Relaxed structures from a DFT study of these cases:
- N on O's site with added F near the interface of amorphous Al2O3 on amorphous InGaZnO4
- N on O's site near the interface of amorphous Al2O3 on amorphous InGaZnO4

They can include metastable forms and reference structures, such as a clean host or a free molecule. Learned potentials proposed many of the starting structures, and made any amorphous part.

A periodic cell (Al52FGa20In20NO157Zn20), relaxed in HSE06:
271
Lattice="11 0 0 0 11 0 0 0 25.6374" pbc="T T T"
O 7.584 9.475 0.235
O 0.265 9.91 0.236
Ga 8.325 3.746 0.302
In 2.599 3.954 0.508
Zn 6.899 0.233 0.626
Zn 3.553 0.544 0.649
O 5.726 7.217 0.717
In 9.412 9.071 1.048
Ga 5.704 5.321 1.067
O 9.006 5.31 1.102
In 10.968 6.125 1.138
In 3.588 7.52 1.07
O 1.391 7.712 1.139
O 5.841 3.225 1.175
O 3.851 5.4 1.311
O 9.105 2.666 1.61
Zn 0.013 2.882 1.615
O 3.35 9.835 1.616
O 0.419 0.951 1.733
O 3.083 2.195 1.651
Zn 1.473 9.65 1.812
O 0.95 4.468 2.184
O 5.844 0.282 2.337
O 9.678 7.531 2.52
O 8.838 10.551 2.503
Ga 5.82 2.105 2.558
O 6.397 5.551 2.862
Zn 8.473 5.792 2.946
Ga 10.401 0.284 3.09
O 4.293 7.706 3.08
Ga 2.871 2.001 3.445
Zn 8.882 2.841 3.508
O 0.443 9.716 3.497
In 4.287 9.877 3.487
O 1.088 6.687 3.734
O 7.174 2.072 3.817
O 4.625 2.659 3.89
Ga 10.784 7.964 3.932
Zn 5.008 4.665 3.964
Ga 1.374 4.846 3.977
In 7.404 10.907 4.111
O 2.951 0.357 4.221
In 6.043 7.316 4.232
O 9.366 4.52 4.261
Zn 2.904 7.092 4.27
O 1.653 2.988 4.352
O 6.057 9.373 4.407
O 10.137 1.434 4.501
O 3.236 5.157 4.598
O 7.925 6.858 4.952
Zn 1.621 10.149 5.044
O 2.978 8.801 5.141
Ga 5.771 2.413 5.481
O 6.204 4.224 5.522
O 8.753 10.069 5.509
Zn 0.176 2.925 5.667
O 10.647 8.104 5.729
O 6.648 0.896 5.938
O 0.899 4.891 5.92
In 8.301 4.969 5.941
O 5.096 6.817 6.079
In 2.835 4.055 6.421
In 9.805 0.516 6.503
In 8.662 8.191 6.483
O 4.216 2.368 6.598
Zn 0.299 6.535 6.706
O 0.843 10.714 6.738
In 3.927 8.27 6.908
Zn 2.83 0.934 7.018
O 9.794 2.592 7.053
O 1.57 2.52 7.181
O 4.262 10.378 7.193
Zn 5.707 5.366 7.303
O 9.404 6.295 7.345
O 1.74 7.667 7.62
In 6.489 10.794 7.635
O 7.488 4.364 7.761
O 7.133 8.783 7.763
Ga 0.87 9.304 7.949
O 4.069 4.498 8.09
O 8.515 0.402 8.182
In 8.13 2.516 8.548
Ga 4.483 2.65 8.564
O 6.136 1.838 8.696
In 0.253 3.015 8.763
O 10.234 9.098 8.785
O 3.396 1.123 9.046
Zn 8.573 5.479 8.985
O 4.282 8.299 8.994
Ga 3.993 10.221 9.054
O 5.991 6.1 9.192
O 2.146 9.752 9.277
O 0.006 1.117 9.527
Zn 2.267 7.581 9.554
In 6.395 8.125 9.601
O 9.469 3.785 9.67
O 5.775 10.326 9.715
O 1.632 3.942 9.996
Zn 1.725 0.525 10.07
Ga 4.677 5.221 10.107
In 9.46 10.919 10.063
O 8.348 6.98 10.224
Ga 9.96 7.922 10.226
O 4.507 3.381 10.38
O 0.496 6.982 10.491
Zn 6.186 1.078 10.599
O 8.109 1.479 10.605
O 3.26 6.375 10.665
Ga 2.847 3.086 11.174
O 9.295 9.3 11.35
F 0.738 10.129 11.365
In 1.057 5.275 11.592
O 2.219 1.461 11.691
In 9.173 2.831 11.762
Ga 4.393 7.34 11.792
O 5.466 5.784 11.902
Zn 7.523 6.22 11.946
O 5.932 8.411 11.901
O 5.244 1.073 12.273
O 0.011 3.529 12.326
O 8.167 4.511 12.449
O 2.768 4.323 12.518
N 3.35 8.937 12.532
Zn 4.776 10.28 12.74
O 10.08 1.066 12.786
Ga 1.583 9.425 12.808
Ga 0.875 1.461 12.942
Ga 9.522 8.945 13.152
Zn 4.397 4.783 13.344
O 8.199 7.642 13.328
O 3.58 7.737 13.429
O 0.295 8.271 13.392
O 0.377 5.637 13.577
Ga 5.948 1.97 13.684
O 7.787 2.15 13.795
Ga 6.596 8.381 13.774
O 1.455 10.87 13.894
O 5.874 3.771 13.981
Al 0.06 3.998 14.146
Al 7.741 4.031 14.092
O 6.264 10.153 14.107
O 1.003 2.513 14.392
Al 0.515 6.987 14.615
O 9.463 9.938 14.672
In 9.351 1.082 14.814
O 9.419 3.776 14.88
O 7.428 5.554 15.068
O 4.119 5.734 15.188
Al 3.647 7.55 15.284
O 5.709 7.618 15.269
O 5.337 1.435 15.396
O 1.989 6.803 15.49
O 3.22 9.352 15.473
Al 1.86 10.506 15.554
O 10.184 7.257 15.696
Al 6.278 10.954 15.689
Al 5.788 5.731 15.835
O 3.088 3.428 15.851
O 0.693 4.321 16.015
Al 2.452 5.092 16.029
Al 1.43 2.539 16.13
Al 8.591 6.518 16.076
Al 9.819 8.997 16.181
O 7.882 0.366 16.256
O 2.247 0.977 16.363
Al 4.603 2.765 16.432
O 8.154 8.264 16.392
O 0.495 9.698 16.381
O 10.531 1.906 16.501
Al 9.765 3.579 16.704
O 5.709 4.144 16.771
O 5.607 9.793 16.801
Al 6.496 8.233 17.016
Al 3.953 9.398 17.118
O 8.919 5.173 17.203
O 3.959 7.645 17.226
O 8.04 2.866 17.267
O 6.642 6.396 17.385
Al 7.248 4.399 17.634
Al 7.899 1.213 17.808
O 2.489 5.319 17.795
O 4.287 1.972 17.957
O 2.771 10.223 17.975
O 1.545 2.629 18.066
Al 1.02 9.642 18.113
Al 2.646 1.079 18.22
Al 2.779 6.952 18.38
O 10.316 3.549 18.498
O 1.361 7.972 18.516
O 10.167 9.138 18.502
O 6.472 0.6 18.63
Al 1.18 4.362 18.647
Al 10.877 1.832 18.677
O 9.302 0.858 18.8
O 6.761 8.512 18.756
O 0.832 0.256 18.857
O 0.121 5.77 18.913
Al 9.453 5.082 19.218
Al 7.21 6.816 19.199
O 7.464 4.798 19.346
O 8.955 6.868 19.321
Al 10.703 7.467 19.258
Al 5.113 1.571 19.51
Al 6.326 10.044 19.711
Al 9.439 10.313 19.658
O 4.63 9.368 19.832
O 3.343 0.977 19.961
O 3.468 6.769 19.971
O 1.917 4.27 20.336
O 5.945 6.431 20.383
O 0.45 1.958 20.466
O 5.976 2.882 20.466
O 7.938 10.113 20.489
Al 0.941 0.227 20.741
Al 6.144 4.682 20.825
Al 4.874 7.845 20.817
O 5.638 0.44 20.895
O 9.757 4.74 20.944
O 2.039 9.785 20.864
Al 3.736 10.487 20.919
O 0.108 7.521 20.986
Al 2.951 5.522 21.087
O 10.402 10.406 21.088
Al 1.321 3.038 21.477
O 4.37 4.628 21.693
Al 6.603 1.721 21.82
Al 0.034 5.82 21.798
Al 1.664 8.19 21.788
O 6.207 8.681 21.751
O 3.562 8.197 22.065
O 8.267 2.379 22.249
O 1.782 6.287 22.157
Al 7.584 9.625 22.152
O 7.19 4.89 22.33
Al 8.879 4.226 22.406
O 0.984 0.482 22.545
O 2.688 2.478 22.526
O 0.424 3.991 22.626
O 3.877 10.942 22.736
Al 4.141 3.392 22.937
Al 10.595 10.245 22.878
O 7.028 0.141 23.038
O 9.067 9.095 23.003
O 5.619 2.441 23.137
O 9.775 5.966 23.081
Al 2.472 0.853 23.293
O 0.759 8.868 23.284
Al 6.592 5.787 23.742
O 5.039 6.471 23.736
Al 4.157 7.939 23.669
Al 5.364 10.834 23.71
Al 9.278 7.483 23.769
Al 8.676 1.707 23.855
O 9.986 0.536 24.186
O 9.322 3.551 24.208
O 7.601 7.173 24.246
Al 0.114 3.914 24.32
O 5.323 9.169 24.343
O 4.065 3.486 24.703
O 2.826 8.062 24.794
O 2.145 0.52 24.952
Al 5.721 2.659 25.024
Al 1.043 8.399 25.015
O 6.713 4.626 25.126
O 5.198 0.828 25.204
O 7.506 1.973 25.184
O 1.013 5.114 25.22
O 10.28 7.659 25.231
Al 6.547 8.228 25.214
O 0.586 2.558 25.334
Al 0.437 0.738 25.485

A periodic cell (Al52FGa20In20NO157Zn20), relaxed in HSE06:
271
Lattice="11 0 0 0 11 0 0 0 25.6374" pbc="T T T"
O 7.59 9.462 0.233
O 0.261 9.899 0.239
Ga 8.302 3.73 0.311
In 2.592 3.94 0.511
Zn 6.877 0.215 0.617
O 5.707 7.19 0.637
Zn 3.567 0.519 0.664
Ga 5.7 5.306 1.076
O 9.002 5.298 1.074
In 10.971 6.11 1.136
In 3.587 7.512 1.061
O 1.395 7.693 1.104
In 9.414 9.057 1.079
O 5.866 3.212 1.176
O 3.848 5.392 1.297
O 3.086 2.186 1.631
O 9.076 2.652 1.617
Zn 10.984 2.863 1.627
O 3.353 9.773 1.57
O 0.4 0.936 1.745
Zn 1.479 9.623 1.813
O 5.743 0.271 2.241
O 0.943 4.44 2.172
O 9.701 7.49 2.52
Ga 5.822 2.065 2.553
O 8.857 10.5 2.571
O 6.412 5.549 2.858
Zn 8.478 5.748 2.935
Ga 10.425 0.258 3.134
O 4.358 7.686 3.067
Ga 2.892 1.976 3.428
In 4.345 9.86 3.431
Zn 8.867 2.779 3.534
O 0.461 9.677 3.494
O 1.135 6.659 3.694
O 7.17 1.964 3.813
O 4.641 2.631 3.887
Ga 10.815 7.914 3.938
Zn 5.04 4.647 3.989
Ga 1.392 4.812 3.963
O 2.968 0.306 4.134
O 9.322 4.483 4.246
O 1.666 2.942 4.338
Zn 2.956 7.062 4.256
In 6.097 7.323 4.276
In 7.511 10.879 4.254
O 6.115 9.387 4.372
O 10.116 1.399 4.537
O 3.248 5.119 4.583
O 7.962 6.87 5.019
Zn 1.675 10.111 5.013
O 3.035 8.772 5.124
Ga 5.761 2.353 5.502
O 6.214 4.161 5.522
Zn 0.157 2.844 5.653
O 10.711 8.045 5.731
O 8.825 10.056 5.67
O 0.883 4.821 5.87
In 8.294 4.957 5.946
O 6.711 0.898 6.029
O 5.109 6.765 6.075
In 2.819 3.983 6.388
O 4.181 2.283 6.576
In 8.771 8.166 6.634
In 9.857 0.458 6.736
Zn 0.335 6.456 6.701
O 0.92 10.67 6.725
In 3.951 8.223 6.914
Zn 2.781 0.857 7.046
O 9.78 2.544 7.096
O 1.539 2.476 7.178
O 4.286 10.323 7.214
Zn 5.689 5.319 7.326
O 9.453 6.197 7.349
O 1.82 7.564 7.571
In 6.512 10.762 7.718
O 7.47 4.345 7.769
O 7.105 8.735 7.771
Ga 0.893 9.18 7.851
O 4.041 4.428 8.059
O 8.508 0.373 8.387
Ga 4.429 2.591 8.546
O 10.206 8.873 8.511
In 8.067 2.49 8.567
O 6.082 1.796 8.709
In 0.234 2.977 8.772
O 3.351 1.056 9.044
Zn 8.569 5.451 8.988
O 4.275 8.248 9.02
Ga 3.974 10.16 9.067
O 5.945 6.042 9.217
O 2.106 9.671 9.231
O 10.976 1.031 9.452
Zn 2.254 7.548 9.545
In 6.38 8.08 9.603
O 9.441 3.757 9.669
O 5.735 10.297 9.773
Zn 1.683 0.433 10.049
O 1.602 3.909 9.999
Ga 4.641 5.15 10.135
Ga 9.946 7.933 10.101
O 8.336 6.98 10.182
O 4.454 3.305 10.366
O 0.469 6.983 10.45
In 9.431 0.155 10.453
Zn 6.052 1.072 10.646
O 7.948 1.621 10.707
O 3.201 6.316 10.672
Ga 2.801 3.039 11.177
O 9.329 9.285 11.294
F 0.799 10.073 11.414
In 1.088 5.305 11.573
O 2.156 1.416 11.661
In 9.096 3.003 11.739
Ga 4.38 7.266 11.79
O 5.375 5.659 11.903
Zn 7.423 6.314 11.921
O 6.03 8.176 11.888
O 10.929 3.628 12.309
O 5.164 1.071 12.367
O 2.733 4.251 12.536
O 8.086 4.625 12.477
N 3.392 8.879 12.52
O 10.038 1.04 12.566
Ga 0.836 1.383 12.925
Ga 1.651 9.411 12.902
Zn 4.581 10.353 13.003
Ga 9.557 8.902 13.098
Zn 4.341 4.746 13.39
O 3.619 7.685 13.435
O 8.215 7.663 13.369
O 0.317 8.27 13.407
O 0.494 5.656 13.591
Ga 5.96 1.976 13.718
O 7.807 2.193 13.796
Ga 6.585 8.382 13.772
O 1.417 10.881 13.935
O 5.854 3.769 14.041
Al 0.031 4.04 14.112
Al 7.705 4.088 14.108
O 6.212 10.138 14.143
O 0.862 2.486 14.345
Al 0.559 7.002 14.633
O 9.448 9.967 14.588
In 9.315 1.076 14.783
O 9.392 3.877 14.872
O 7.388 5.582 15.1
O 4.094 5.778 15.218
O 3.21 9.372 15.244
O 5.721 7.639 15.308
Al 3.644 7.665 15.349
O 5.317 1.435 15.413
O 1.988 6.848 15.58
Al 1.939 10.476 15.615
O 10.179 7.257 15.656
Al 6.191 10.925 15.741
O 3.064 3.439 15.788
Al 5.752 5.761 15.86
O 0.683 4.324 15.986
Al 2.449 5.111 16.006
Al 1.385 2.558 16.068
Al 8.602 6.52 16.051
Al 9.812 9.006 16.073
O 7.83 0.348 16.241
O 2.213 1.03 16.319
Al 4.574 2.785 16.408
O 8.175 8.272 16.394
O 0.455 9.701 16.359
O 10.47 1.921 16.458
Al 9.727 3.593 16.68
O 5.668 4.165 16.792
O 5.549 9.767 16.873
Al 6.516 8.239 16.992
O 8.005 2.872 17.245
O 8.897 5.19 17.212
O 3.92 7.682 17.302
O 6.617 6.408 17.414
Al 7.222 4.408 17.625
Al 7.873 1.21 17.786
O 2.47 5.276 17.785
Al 4.139 9.344 17.825
O 2.698 10.227 17.787
O 4.262 1.979 17.933
O 1.506 2.631 18.038
Al 0.964 9.632 18.079
Al 2.607 1.093 18.15
Al 2.703 6.909 18.348
O 10.295 3.556 18.478
O 1.344 7.984 18.543
O 6.462 0.585 18.645
Al 1.142 4.352 18.625
O 10.166 9.138 18.553
Al 10.862 1.839 18.657
O 0.816 0.252 18.835
O 9.294 0.877 18.768
O 6.741 8.51 18.761
O 0.105 5.782 18.896
Al 9.44 5.085 19.212
Al 7.195 6.804 19.193
O 7.443 4.784 19.346
Al 10.676 7.478 19.275
O 8.933 6.864 19.352
Al 5.093 1.554 19.472
O 4.532 9.374 19.624
Al 9.466 10.353 19.65
Al 6.356 10.002 19.792
O 3.306 0.945 19.899
O 3.447 6.756 19.939
O 1.883 4.274 20.323
O 0.44 1.96 20.447
O 5.933 6.417 20.386
O 5.972 2.836 20.454
O 7.975 10.214 20.497
Al 0.954 0.235 20.719
Al 4.832 7.803 20.735
Al 6.138 4.65 20.808
O 2.047 9.788 20.846
O 5.544 0.389 20.87
O 9.764 4.725 20.936
Al 3.732 10.511 20.924
O 0.101 7.508 20.998
Al 2.943 5.503 21.063
O 10.422 10.409 21.085
Al 1.306 3.034 21.468
O 6.179 8.827 21.457
O 4.36 4.594 21.648
Al 6.59 1.69 21.81
Al 0.043 5.807 21.801
Al 1.652 8.199 21.771
O 3.597 8.249 22.003
O 1.808 6.302 22.146
Al 7.585 9.643 22.12
O 8.258 2.361 22.241
O 7.184 4.87 22.311
Al 8.872 4.217 22.39
O 0.986 0.495 22.53
O 2.681 2.478 22.51
O 0.435 3.999 22.628
O 3.847 10.947 22.738
Al 4.136 3.385 22.924
Al 10.596 10.259 22.869
O 6.979 0.126 22.986
O 9.046 9.089 22.975
O 5.606 2.425 23.118
O 9.773 5.96 23.071
Al 2.455 0.867 23.306
O 0.754 8.876 23.272
O 5.034 6.462 23.606
Al 4.145 7.924 23.627
Al 6.579 5.768 23.721
Al 5.338 10.84 23.695
Al 9.276 7.479 23.755
Al 8.702 1.734 23.855
O 9.984 0.53 24.176
O 9.318 3.546 24.192
O 7.583 7.173 24.189
O 5.365 9.142 24.238
Al 0.109 3.908 24.323
O 4.062 3.484 24.689
O 2.828 8.054 24.755
O 2.14 0.52 24.963
Al 5.717 2.654 25.014
Al 1.039 8.394 25.004
O 6.695 4.616 25.106
O 5.186 0.821 25.176
O 7.502 1.96 25.162
O 1.014 5.105 25.213
O 10.266 7.661 25.22
Al 6.559 8.227 25.187
O 0.561 2.546 25.335
Al 0.434 0.726 25.504

A periodic cell (Al52FGa20In20NO157Zn20, charge -1, net moment 1 μB), relaxed in HSE06:
271
Lattice="11 0 0 0 11 0 0 0 25.6374" pbc="T T T"
O 0.25 9.886 0.246
Ga 8.294 3.714 0.274
O 7.586 9.444 0.277
In 2.571 3.915 0.497
Zn 6.834 0.196 0.576
Zn 3.569 0.499 0.63
O 5.716 7.183 0.731
O 8.987 5.293 1.028
Ga 5.674 5.268 1.051
In 10.955 6.098 1.086
In 3.552 7.485 1.097
O 1.375 7.686 1.13
In 9.416 9.051 1.105
O 5.843 3.164 1.183
O 3.827 5.364 1.307
O 3.349 9.756 1.532
O 3.061 2.167 1.601
O 9.032 2.641 1.587
Zn 10.947 2.834 1.65
O 0.364 0.906 1.726
Zn 1.483 9.639 1.821
O 5.686 0.243 2.195
O 0.875 4.445 2.189
O 9.771 7.46 2.491
Ga 5.811 2.022 2.566
O 8.853 10.384 2.724
O 6.389 5.486 2.825
Zn 8.506 5.745 2.877
O 4.321 7.732 3.096
Ga 10.429 0.222 3.151
Ga 2.883 1.954 3.394
In 4.371 9.893 3.37
Zn 8.801 2.773 3.491
O 0.529 9.685 3.536
O 1.267 6.702 3.766
O 7.12 1.901 3.875
O 4.624 2.605 3.891
Ga 10.899 7.905 3.898
Zn 4.984 4.636 3.97
Ga 1.361 4.834 3.953
In 6.141 7.309 4.035
O 2.965 0.279 4.066
O 9.214 4.485 4.21
O 1.704 2.936 4.333
O 10.07 1.498 4.37
Zn 3.047 7.095 4.535
In 7.616 10.913 4.505
O 3.219 5.119 4.6
O 6.069 9.422 4.57
O 7.993 6.946 4.823
Zn 1.751 10.128 5.094
O 3.203 8.864 5.269
Ga 5.754 2.346 5.515
O 6.163 4.165 5.497
Zn 0.065 2.647 5.606
O 10.671 7.971 5.674
O 0.718 4.693 5.802
In 8.163 5.034 5.854
O 5.244 6.776 5.891
O 8.973 10.19 5.883
O 6.675 0.919 6.183
In 2.7 3.838 6.246
In 8.733 8.215 6.467
In 4.843 8.712 6.544
O 4.202 2.346 6.628
Zn 0.165 6.328 6.637
O 0.998 10.483 6.827
O 1.472 2.33 7.088
O 9.79 2.309 7.187
Zn 5.605 5.347 7.247
O 9.251 6.298 7.277
In 10.035 0.171 7.391
Zn 2.737 0.78 7.437
O 6.914 8.818 7.49
O 1.587 7.21 7.63
O 4.329 10.513 7.618
O 7.446 4.359 7.704
O 3.823 4.664 7.891
Ga 1.018 8.909 7.93
In 6.416 10.96 8.022
In 8.118 2.542 8.501
Ga 4.404 2.844 8.478
O 4.373 7.954 8.527
O 10.239 8.958 8.528
O 8.383 0.339 8.703
In 0.288 2.956 8.726
Zn 2.988 6.474 8.674
O 6.058 1.97 8.776
Zn 8.527 5.529 8.949
O 2.14 9.817 9.086
O 3.14 1.71 9.242
O 6.007 5.924 9.249
Ga 3.934 9.571 9.346
O 10.914 0.98 9.43
In 6.449 7.96 9.354
O 9.506 3.891 9.545
O 1.595 4.029 9.882
O 5.78 9.95 9.875
Zn 1.661 0.357 10.119
O 8.236 7.104 10.162
Ga 9.922 8.038 10.152
O 4.653 3.505 10.357
Ga 4.851 5.308 10.526
O 3.296 6.375 10.611
O 0.15 6.847 10.608
In 9.371 0.307 10.707
O 7.988 1.938 10.755
Zn 6.041 2.067 10.754
Ga 2.811 2.978 10.886
N 3.417 9.333 11.329
O 9.265 9.361 11.352
F 0.771 9.985 11.395
O 2.085 1.467 11.618
In 9.208 3.324 11.604
In 1.189 5.371 11.552
Ga 4.126 7.531 11.945
Zn 5.205 10.379 11.87
O 5.404 6.037 12.141
Zn 7.481 6.484 12.061
O 5.294 1.206 12.255
O 0 3.696 12.31
O 2.871 4.221 12.291
O 5.696 8.576 12.273
O 8.02 4.71 12.472
O 10.097 1.026 12.627
Ga 1.947 9.224 12.7
Ga 0.92 1.261 12.966
Ga 9.641 8.937 13.126
Zn 4.288 4.689 13.431
O 3.068 7.75 13.443
O 8.156 7.802 13.373
O 0.388 8.296 13.359
O 0.725 5.599 13.659
Ga 5.991 1.879 13.792
O 1.668 10.718 13.793
O 7.817 2.212 13.895
O 5.842 3.72 13.944
Ga 6.577 8.612 13.928
Al 0.087 4.02 14.114
Al 7.686 4.076 14.101
O 6.471 10.396 14.205
O 0.878 2.419 14.355
Al 0.624 7.033 14.581
O 9.536 9.99 14.63
In 9.32 1.088 14.807
O 9.425 3.944 14.84
O 7.359 5.583 15.091
O 4.066 5.75 15.175
Al 3.552 7.557 15.222
O 5.662 7.677 15.3
O 5.363 1.484 15.515
O 3.259 9.341 15.518
Al 1.894 10.46 15.513
O 10.182 7.276 15.56
O 1.94 6.84 15.698
Al 6.318 0.018 15.821
O 3.046 3.427 15.808
Al 5.726 5.814 15.862
O 0.67 4.275 16.027
Al 8.617 6.528 15.99
Al 1.379 2.51 16.104
Al 2.399 5.097 16.055
Al 9.833 9.004 16.106
O 2.199 0.955 16.333
O 7.95 0.372 16.35
O 8.168 8.265 16.371
O 0.508 9.682 16.364
O 10.478 1.933 16.474
Al 4.571 2.818 16.455
Al 9.773 3.639 16.667
O 5.661 4.207 16.781
O 5.617 9.807 16.859
Al 6.509 8.247 17.034
O 8.026 2.933 17.246
O 8.927 5.234 17.188
Al 3.965 9.364 17.153
O 3.983 7.621 17.274
O 6.619 6.423 17.415
Al 7.233 4.474 17.602
Al 7.92 1.293 17.842
O 2.491 5.277 17.825
O 4.237 2.015 17.972
O 2.775 10.226 17.98
O 1.517 2.614 18.054
Al 1.019 9.64 18.103
Al 2.62 1.072 18.205
Al 2.768 6.935 18.371
O 10.308 3.568 18.487
O 1.362 7.976 18.534
O 10.179 9.151 18.528
O 6.464 0.658 18.62
Al 10.87 1.849 18.691
Al 1.164 4.351 18.658
O 0.822 0.258 18.849
O 6.792 8.539 18.769
O 9.298 0.906 18.852
O 0.121 5.779 18.923
Al 9.447 5.099 19.216
Al 7.217 6.837 19.209
O 7.463 4.82 19.334
Al 10.706 7.482 19.273
O 8.959 6.883 19.353
Al 5.086 1.598 19.504
Al 6.325 10.079 19.686
Al 9.435 10.329 19.658
O 4.638 9.376 19.833
O 3.325 0.977 19.959
O 3.456 6.768 19.976
O 1.905 4.258 20.345
O 5.948 6.449 20.392
O 0.446 1.957 20.466
O 5.964 2.902 20.45
O 7.927 10.134 20.485
Al 0.936 0.222 20.734
Al 6.142 4.696 20.815
Al 4.867 7.851 20.823
O 5.632 0.459 20.883
O 9.754 4.734 20.94
O 2.031 9.776 20.86
Al 3.718 10.486 20.902
O 0.105 7.519 21.003
Al 2.941 5.519 21.082
O 10.393 10.408 21.093
Al 1.317 3.026 21.487
O 4.363 4.632 21.687
Al 6.591 1.739 21.797
Al 0.025 5.814 21.8
Al 1.663 8.182 21.794
O 6.19 8.69 21.781
O 3.557 8.186 22.073
Al 7.586 9.619 22.141
O 8.259 2.366 22.223
O 1.774 6.271 22.163
O 7.19 4.884 22.322
Al 8.877 4.21 22.399
O 0.984 0.482 22.536
O 2.687 2.472 22.531
O 0.403 3.967 22.63
O 3.867 10.925 22.715
Al 4.136 3.398 22.933
Al 10.594 10.236 22.877
O 7.036 0.136 23.032
O 9.06 9.077 22.993
O 5.618 2.457 23.115
O 9.764 5.954 23.081
Al 2.47 0.841 23.293
O 0.762 8.87 23.287
Al 6.585 5.767 23.74
O 5.033 6.449 23.738
Al 4.15 7.915 23.679
Al 5.361 10.793 23.669
Al 8.642 1.659 23.825
Al 9.265 7.47 23.772
O 9.973 0.513 24.172
O 9.298 3.523 24.19
Al 0.088 3.874 24.322
O 7.59 7.151 24.256
O 5.323 9.148 24.356
O 4.057 3.478 24.698
O 2.812 8.018 24.79
O 2.128 0.502 24.947
Al 5.705 2.635 25.009
Al 1.036 8.386 25.018
O 5.171 0.812 25.133
O 6.678 4.586 25.112
O 7.481 1.935 25.154
O 1.009 5.075 25.199
O 10.27 7.651 25.222
Al 6.542 8.202 25.234
O 0.551 2.533 25.353
Al 0.422 0.712 25.494
